Relaxed crystal structures

Ir2Au3 (R-3m), relaxed in r2SCAN:
{"group": "R-3m", "cell": {"a": 2.806, "c": 35.565}, "sites": [["Ir", "6c", 0, 0, 0.1377], ["Au", "3a", 0, 0, 0], ["Au", "6c", 0, 0, 0.4041]]}

Ir2Au3 (P4/nmm), relaxed in r2SCAN:
{"group": "P4/nmm", "origin": 2, "cell": {"a": 2.77, "c": 168.194}, "sites": [["Ir", "2c", 0.25, 0.25, 0.0056], ["Ir", "2c", 0.25, 0.25, 0.9831], ["Ir", "2c", 0.25, 0.25, 0.0281], ["Ir", "2c", 0.25, 0.25, 0.9606], ["Ir", "2c", 0.25, 0.25, 0.0507], ["Ir", "2c", 0.25, 0.25, 0.9381], ["Ir", "2c", 0.25, 0.25, 0.0732], ["Ir", "2c", 0.25, 0.25, 0.9156], ["Ir", "2c", 0.25, 0.25, 0.0957], ["Ir", "2c", 0.25, 0.25, 0.893], ["Ir", "2c", 0.25, 0.25, 0.1182], ["Ir", "2c", 0.25, 0.25, 0.8705], ["Ir", "2c", 0.25, 0.25, 0.1407], ["Ir", "2c", 0.25, 0.25, 0.848], ["Ir", "2c", 0.25, 0.25, 0.1634], ["Ir", "2c", 0.25, 0.25, 0.8259], ["Au", "2c", 0.25, 0.25, 0.1867], ["Au", "2c", 0.25, 0.25, 0.8], ["Au", "2c", 0.25, 0.25, 0.2133], ["Au", "2c", 0.25, 0.25, 0.7733], ["Au", "2c", 0.25, 0.25, 0.24], ["Au", "2c", 0.25, 0.25, 0.7467], ["Au", "2c", 0.25, 0.25, 0.2667], ["Au", "2c", 0.25, 0.25, 0.72], ["Au", "2c", 0.25, 0.25, 0.2933], ["Au", "2c", 0.25, 0.25, 0.6933], ["Au", "2c", 0.25, 0.25, 0.32], ["Au", "2c", 0.25, 0.25, 0.6667], ["Au", "2c", 0.25, 0.25, 0.3466], ["Au", "2c", 0.25, 0.25, 0.64], ["Au", "2c", 0.25, 0.25, 0.3733], ["Au", "2c", 0.25, 0.25, 0.6133], ["Au", "2c", 0.25, 0.25, 0.4], ["Au", "2c", 0.25, 0.25, 0.5867], ["Au", "2c", 0.25, 0.25, 0.4267], ["Au", "2c", 0.25, 0.25, 0.56], ["Au", "2c", 0.25, 0.25, 0.4533], ["Au", "2c", 0.25, 0.25, 0.5333], ["Au", "2c", 0.25, 0.25, 0.48], ["Au", "2c", 0.25, 0.25, 0.5067]]}

Ir2Au3 (Pmmn), relaxed in r2SCAN:
{"group": "Pmmn", "origin": 2, "cell": {"a": 2.769, "b": 3.824, "c": 123.177}, "sites": [["Ir", "2a", 0.25, 0.25, 0.0055], ["Ir", "2a", 0.25, 0.25, 0.9835], ["Ir", "2a", 0.25, 0.25, 0.0275], ["Ir", "2a", 0.25, 0.25, 0.9615], ["Ir", "2a", 0.25, 0.25, 0.0495], ["Ir", "2a", 0.25, 0.25, 0.9395], ["Ir", "2a", 0.25, 0.25, 0.0715], ["Ir", "2a", 0.25, 0.25, 0.9174], ["Ir", "2a", 0.25, 0.25, 0.0936], ["Ir", "2a", 0.25, 0.25, 0.8954], ["Ir", "2a", 0.25, 0.25, 0.1157], ["Ir", "2a", 0.25, 0.25, 0.8734], ["Ir", "2a", 0.25, 0.25, 0.1375], ["Ir", "2a", 0.25, 0.25, 0.8514], ["Ir", "2a", 0.25, 0.25, 0.1595], ["Ir", "2a", 0.25, 0.25, 0.8299], ["Au", "2a", 0.25, 0.25, 0.1829], ["Au", "2a", 0.25, 0.25, 0.8038], ["Au", "2a", 0.25, 0.25, 0.2097], ["Au", "2a", 0.25, 0.25, 0.7768], ["Au", "2a", 0.25, 0.25, 0.2367], ["Au", "2a", 0.25, 0.25, 0.7498], ["Au", "2a", 0.25, 0.25, 0.2637], ["Au", "2a", 0.25, 0.25, 0.7228], ["Au", "2a", 0.25, 0.25, 0.2907], ["Au", "2a", 0.25, 0.25, 0.6958], ["Au", "2a", 0.25, 0.25, 0.3177], ["Au", "2a", 0.25, 0.25, 0.6688], ["Au", "2a", 0.25, 0.25, 0.3447], ["Au", "2a", 0.25, 0.25, 0.6418], ["Au", "2a", 0.25, 0.25, 0.3717], ["Au", "2a", 0.25, 0.25, 0.6148], ["Au", "2a", 0.25, 0.25, 0.3987], ["Au", "2a", 0.25, 0.25, 0.5878], ["Au", "2a", 0.25, 0.25, 0.4257], ["Au", "2a", 0.25, 0.25, 0.5608], ["Au", "2a", 0.25, 0.25, 0.4527], ["Au", "2a", 0.25, 0.25, 0.5338], ["Au", "2a", 0.25, 0.25, 0.4797], ["Au", "2a", 0.25, 0.25, 0.5068]]}

Ir2Au3 (I4/mmm), relaxed in r2SCAN:
{"group": "I4/mmm", "cell": {"a": 2.8, "c": 20.625}, "sites": [["Au", "2a", 0, 0, 0], ["Ir", "4e", 0, 0, 0.4022], ["Au", "4e", 0, 0, 0.1966]]}

Ir2Au3 (P2/m), relaxed in r2SCAN:
{"group": "P2/m", "cell": {"a": 4.748, "b": 2.771, "c": 98.388, "beta": 89.9}, "sites": [["Ir", "2m", 0.1667, 0, 0.0112], ["Ir", "2n", 0.6668, 0.5, 0.0112], ["Ir", "2m", 0.5002, 0, 0.0336], ["Ir", "2n", 0.0002, 0.5, 0.0336], ["Ir", "2m", 0.8336, 0, 0.056], ["Ir", "2n", 0.3336, 0.5, 0.056], ["Ir", "2m", 0.1671, 0, 0.0784], ["Ir", "2n", 0.6672, 0.5, 0.0784], ["Ir", "2m", 0.5007, 0, 0.1008], ["Ir", "2n", 0.0006, 0.5, 0.1008], ["Ir", "2m", 0.8336, 0, 0.1233], ["Ir", "2n", 0.3342, 0.5, 0.1232], ["Ir", "2m", 0.1675, 0, 0.1456], ["Ir", "2n", 0.6671, 0.5, 0.1457], ["Ir", "2m", 0.4978, 0, 0.1676], ["Ir", "2n", 0.0035, 0.5, 0.1674], ["Au", "2m", 0.8405, 0, 0.1911], ["Au", "2n", 0.3378, 0.5, 0.1936], ["Au", "2n", 0.7591, 0.5, 0.2161], ["Au", "2m", 0.2588, 0, 0.2231], ["Au", "2m", 0.7627, 0, 0.2418], ["Au", "2n", 0.2626, 0.5, 0.2509], ["Au", "2n", 0.7612, 0.5, 0.2681], ["Au", "2m", 0.2606, 0, 0.2779], ["Au", "2m", 0.7601, 0, 0.2946], ["Au", "2n", 0.2597, 0.5, 0.3047], ["Au", "2n", 0.7589, 0.5, 0.3213], ["Au", "2m", 0.2584, 0, 0.3314], ["Au", "2m", 0.7577, 0, 0.348], ["Au", "2n", 0.2572, 0.5, 0.3581], ["Au", "2n", 0.7564, 0.5, 0.3747], ["Au", "2m", 0.2559, 0, 0.3848], ["Au", "2m", 0.7551, 0, 0.4014], ["Au", "2n", 0.2546, 0.5, 0.4115], ["Au", "2n", 0.7538, 0.5, 0.4282], ["Au", "2m", 0.2533, 0, 0.4383], ["Au", "2m", 0.7524, 0, 0.4549], ["Au", "2n", 0.2518, 0.5, 0.465], ["Au", "2n", 0.751, 0.5, 0.4816], ["Au", "2m", 0.2505, 0, 0.4917]]}

Ir2Au3 (P-3m1), relaxed in r2SCAN:
{"group": "P-3m1", "cell": {"a": 2.781, "c": 193.214}, "sites": [["Ir", "2d", "1/3", "2/3", 0.0057], ["Ir", "2c", 0, 0, 0.017], ["Ir", "2d", "2/3", "1/3", 0.0284], ["Ir", "2d", "1/3", "2/3", 0.0397], ["Ir", "2c", 0, 0, 0.0511], ["Ir", "2d", "2/3", "1/3", 0.0625], ["Ir", "2d", "1/3", "2/3", 0.0738], ["Ir", "2c", 0, 0, 0.0852], ["Ir", "2d", "2/3", "1/3", 0.0965], ["Ir", "2d", "1/3", "2/3", 0.1079], ["Ir", "2c", 0, 0, 0.1192], ["Ir", "2d", "2/3", "1/3", 0.1306], ["Ir", "2d", "1/3", "2/3", 0.1419], ["Ir", "2c", 0, 0, 0.1533], ["Ir", "2d", "2/3", "1/3", 0.1647], ["Ir", "2d", "1/3", "2/3", 0.1757], ["Au", "2c", 0, 0, 0.1881], ["Au", "2d", "2/3", "1/3", 0.2012], ["Au", "2d", "1/3", "2/3", 0.2145], ["Au", "2c", 0, 0, 0.2278], ["Au", "2d", "2/3", "1/3", 0.2411], ["Au", "2d", "1/3", "2/3", 0.2544], ["Au", "2c", 0, 0, 0.2677], ["Au", "2d", "2/3", "1/3", 0.2809], ["Au", "2d", "1/3", "2/3", 0.2942], ["Au", "2c", 0, 0, 0.3075], ["Au", "2d", "2/3", "1/3", 0.3208], ["Au", "2d", "1/3", "2/3", 0.3341], ["Au", "2d", "2/3", "1/3", 0.3474], ["Au", "2c", 0, 0, 0.3606], ["Au", "2d", "1/3", "2/3", 0.3739], ["Au", "2d", "2/3", "1/3", 0.3872], ["Au", "2c", 0, 0, 0.4005], ["Au", "2d", "1/3", "2/3", 0.4137], ["Au", "2d", "2/3", "1/3", 0.427], ["Au", "2c", 0, 0, 0.4403], ["Au", "2d", "1/3", "2/3", 0.4535], ["Au", "2d", "2/3", "1/3", 0.4668], ["Au", "2c", 0, 0, 0.4801], ["Au", "2d", "1/3", "2/3", 0.4934]]}

Ir2Au3 (P4/nmm), relaxed in PBEsol:
{"group": "P4/nmm", "origin": 2, "cell": {"a": 2.759, "c": 165.712}, "sites": [["Ir", "2c", 0.25, 0.25, 0.0057], ["Ir", "2c", 0.25, 0.25, 0.9829], ["Ir", "2c", 0.25, 0.25, 0.0285], ["Ir", "2c", 0.25, 0.25, 0.9601], ["Ir", "2c", 0.25, 0.25, 0.0513], ["Ir", "2c", 0.25, 0.25, 0.9374], ["Ir", "2c", 0.25, 0.25, 0.074], ["Ir", "2c", 0.25, 0.25, 0.9146], ["Ir", "2c", 0.25, 0.25, 0.0968], ["Ir", "2c", 0.25, 0.25, 0.8918], ["Ir", "2c", 0.25, 0.25, 0.1196], ["Ir", "2c", 0.25, 0.25, 0.869], ["Ir", "2c", 0.25, 0.25, 0.1424], ["Ir", "2c", 0.25, 0.25, 0.8462], ["Ir", "2c", 0.25, 0.25, 0.1653], ["Ir", "2c", 0.25, 0.25, 0.8238], ["Au", "2c", 0.25, 0.25, 0.1888], ["Au", "2c", 0.25, 0.25, 0.798], ["Au", "2c", 0.25, 0.25, 0.2152], ["Au", "2c", 0.25, 0.25, 0.7715], ["Au", "2c", 0.25, 0.25, 0.2417], ["Au", "2c", 0.25, 0.25, 0.745], ["Au", "2c", 0.25, 0.25, 0.2682], ["Au", "2c", 0.25, 0.25, 0.7185], ["Au", "2c", 0.25, 0.25, 0.2947], ["Au", "2c", 0.25, 0.25, 0.692], ["Au", "2c", 0.25, 0.25, 0.3212], ["Au", "2c", 0.25, 0.25, 0.6656], ["Au", "2c", 0.25, 0.25, 0.3477], ["Au", "2c", 0.25, 0.25, 0.6391], ["Au", "2c", 0.25, 0.25, 0.3742], ["Au", "2c", 0.25, 0.25, 0.6126], ["Au", "2c", 0.25, 0.25, 0.4007], ["Au", "2c", 0.25, 0.25, 0.5861], ["Au", "2c", 0.25, 0.25, 0.4272], ["Au", "2c", 0.25, 0.25, 0.5596], ["Au", "2c", 0.25, 0.25, 0.4536], ["Au", "2c", 0.25, 0.25, 0.5331], ["Au", "2c", 0.25, 0.25, 0.4801], ["Au", "2c", 0.25, 0.25, 0.5066]]}

Ir2Au3 (P21/c), relaxed in r2SCAN:
{"group": "P2_1/c", "cell": {"a": 86.821, "b": 2.767, "c": 5.418, "beta": 91.17}, "sites": [["Ir", "4e", 0.011, 0.25, 0.1286], ["Ir", "4e", 0.033, 0.75, 0.3858], ["Ir", "4e", 0.0551, 0.25, 0.1429], ["Ir", "4e", 0.077, 0.7501, 0.4001], ["Ir", "4e", 0.099, 0.2499, 0.6572], ["Ir", "4e", 0.1211, 0.7505, 0.4144], ["Ir", "4e", 0.1433, 0.2497, 0.6716], ["Ir", "4e", 0.1643, 0.7485, 0.9284], ["Au", "4e", 0.1891, 0.2417, 0.1866], ["Au", "4e", 0.2164, 0.5453, 0.9513], ["Au", "4e", 0.2435, 0.0103, 0.7678], ["Au", "4e", 0.2705, -0.0021, 0.0881], ["Au", "4e", 0.2975, 0.4997, 0.9087], ["Au", "4e", 0.3244, 0, 0.7291], ["Au", "4e", 0.3514, 0, 0.0495], ["Au", "4e", 0.3784, 0.5, 0.8698], ["Au", "4e", 0.4053, 0, 0.6903], ["Au", "4e", 0.4323, 0.5, 0.5107], ["Au", "4e", 0.4593, 0, 0.3309], ["Au", "4e", 0.4864, 0.4999, 0.1491]]}
